Relaxed point defects in Ba2BiNpO6 (C2/m)

Each is one defect in a periodic cell, named by the atoms that it adds and removes. Nearby atoms may have rearranged, and its site needn't be the most stable one. Unless it was free, the lattice is the bulk crystal's, which may come from another functional.

One O vacancy (Ba12Bi6Np6O35), relaxed in r2SCAN:
59
Lattice="-1.7307 -9.2896 -5.1006 0 18.5793 0 10.7763 0 -0.0125" pbc="T T T"
Bi 9.04 -3.126 -4.887
Bi 9.04 3.126 -4.887
Bi -1.379 9.29 -4.876
O 6.163 -5.871 -4.17
O 0.317 -3.027 -4.207
O 5.96 0 -4.204
O 0.317 3.027 -4.207
O 6.163 5.871 -4.17
Ba 5.194 9.29 -3.899
Ba 5.329 -3.178 -3.763
Ba 0.095 0 -3.775
Ba 5.329 3.178 -3.763
Ba 0.134 -6.052 -3.721
Ba 0.134 6.052 -3.721
O 3.028 -1.714 -3.635
O 3.028 1.714 -3.635
O 8.575 7.554 -3.585
O 2.757 7.863 -3.624
O 2.757 10.716 -3.624
O 8.575 11.025 -3.585
O 2.905 -4.636 -3.544
O 8.578 -1.498 -3.524
O 8.578 1.498 -3.524
O 2.905 4.636 -3.544
O 8.669 -4.538 -3.214
O 8.669 4.538 -3.214
Np 1.893 -3.081 -2.557
Np 7.162 0 -2.626
Np 1.893 3.081 -2.557
Np 7.266 6.17 -2.528
Np 1.746 9.29 -2.538
Np 7.266 12.41 -2.528
O 5.777 7.759 -1.85
O 5.777 10.82 -1.85
O 5.852 -1.538 -1.679
O 5.852 1.538 -1.679
O 0.944 -1.525 -1.561
O 0.944 1.525 -1.561
O 0.636 7.836 -1.577
O 0.636 10.743 -1.577
Ba 3.608 0 -1.486
O 0.756 4.411 -1.461
O 5.899 4.752 -1.492
O 5.899 13.827 -1.492
O 0.756 14.169 -1.461
Ba 3.562 6.204 -1.319
Ba 9.072 9.29 -1.349
Ba 3.562 12.376 -1.319
Ba 9.268 2.808 -1.237
Ba 9.268 15.772 -1.237
O 8.3 0 -1.034
O 3.414 3.184 -0.898
O 8.359 6.523 -0.898
O 3.281 9.29 -0.925
O 8.359 12.056 -0.898
O 3.414 15.395 -0.898
Bi 5.367 9.29 -0.305
Bi 5.39 3.106 -0.122
Bi 5.39 15.474 -0.122
